Relaxed structures from a DFT study of the aqueous equilibrium [WOF6]²⁻ + HF ⇌ [WF7(OH)]²⁻

They can include metastable forms and fragments. Learned potentials proposed many of the starting structures.

A dissolved species (7 F, 1 H, 1 O and 1 W atoms, charge -2, singlet), relaxed in B3LYP-D4 in a continuum of water:
10
pbc="F F F"
W -0.06 -0.013 -0.227
F -1.465 1.329 -0.31
F 0.926 1.632 -0.77
F -0.397 0.281 -2.19
F 1.534 -0.703 -1.097
F -1.13 -1.496 -0.896
F -1.394 -0.39 1.227
F 0.59 -1.612 0.808
O 0.787 0.768 1.341
H 0.611 0.204 2.113

A dissolved species (7 F, 1 H, 1 O and 1 W atoms, charge -2, singlet), relaxed in B3LYP-D4 in a continuum of water:
10
pbc="F F F"
W 0.029 0.233 0.018
F 1.768 0.359 0.876
F -0.428 0.329 1.955
F 0.186 2.157 0.588
F -0.955 -0.604 -1.525
F 0.546 1.295 -1.531
F -1.796 0.9 0.013
F 1.328 -0.925 -0.991
O -0.38 -1.556 0.666
H -0.298 -2.187 -0.069

A dissolved species with 12 outer waters (7 F, 25 H, 13 O and 1 W atoms, charge -2, singlet), relaxed in B3LYP-D4 in a continuum of water:
46
pbc="F F F"
W -0.43 -0.601 1.529
F 1.291 -1.161 2.172
F -0.775 -0.95 3.467
F 0.266 0.986 2.604
F -1.631 -0.598 -0.15
F 0.34 0.691 0.301
F -1.979 0.479 1.88
F 0.478 -1.698 0.06
O -1.315 -2.27 1.659
H -1.437 -2.765 0.806
O 2.697 -0.796 -1.263
H 2.326 -0.124 -1.882
H 1.911 -1.125 -0.779
O -0.832 -0.646 -2.745
H -0.56 -1.555 -2.945
H -1.055 -0.66 -1.788
O 4.195 0.292 0.725
H 3.667 -0.078 -0.032
H 4.967 0.709 0.315
O 2.691 2.14 2.111
H 1.815 1.721 2.258
H 3.221 1.46 1.629
O -3.353 -1.341 4.433
H -2.459 -1.202 4.064
H -3.964 -1.108 3.699
O -5.114 -0.639 2.372
H -5.999 -1.013 2.493
H -4.798 -1.002 1.507
O 2.527 4.163 0.3
H 3.399 4.199 -0.122
H 2.601 3.44 0.979
O -4.151 -1.579 -0.03
H -4.059 -2.543 0.011
H -3.229 -1.244 -0.078
O 0.573 2.983 -1.248
H 0.312 2.276 -0.63
H 1.296 3.453 -0.766
O 1.395 0.981 -2.973
H 0.581 0.42 -2.946
H 1.169 1.769 -2.421
O -1.295 -3.635 -0.71
H -0.536 -3.045 -0.875
H -1.969 -3.354 -1.349
O 2.18 1.648 -5.516
H 3.139 1.513 -5.527
H 1.904 1.408 -4.597

A dissolved species with 12 outer waters (7 F, 25 H, 13 O and 1 W atoms, charge -2, singlet), relaxed in B3LYP-D4 in a continuum of water:
46
pbc="F F F"
W 0.052 0.722 -0.887
F 1.908 1.226 -0.929
F 0.304 1.786 0.818
F 0.036 2.71 -1.339
F -1.298 -0.72 -1.479
F -0.137 0.912 -2.802
F -1.732 1.322 -0.472
F 1.087 -0.821 -1.668
O 0.135 -0.496 0.559
H 0.056 -1.484 0.39
O 0.545 -3.19 3.199
H 0.021 -3.777 3.765
H 0.144 -2.291 3.317
O 0.678 -4.48 -1.633
H 0.401 -5.406 -1.695
H 0.051 -3.983 -2.214
O -2.791 -2.2 0.282
H -2.489 -1.523 -0.356
H -1.953 -2.689 0.453
O -1.006 -2.864 -3.089
H -1.904 -3.179 -3.273
H -1.114 -2.074 -2.512
O -0.208 -3.106 0.556
H 0.14 -3.336 1.449
H 0.191 -3.704 -0.121
O 0.938 5.984 1.077
H 1.553 5.975 1.826
H 0.247 5.312 1.305
O 4.407 3.468 -0.45
H 5.038 4.202 -0.481
H 3.534 3.879 -0.674
O -0.961 4.061 1.47
H -1.243 3.913 2.386
H -0.536 3.216 1.195
O 1.98 4.572 -1.087
H 1.317 3.853 -1.182
H 1.653 5.106 -0.326
O -0.51 -0.646 3.257
H -1.486 -0.748 3.149
H -0.209 -0.43 2.347
O 1.325 -1.702 -4.258
H 1.35 -1.256 -3.388
H 0.506 -2.226 -4.185
O -3.209 -0.934 2.669
H -3.106 -1.403 1.8
H -3.708 -1.548 3.229
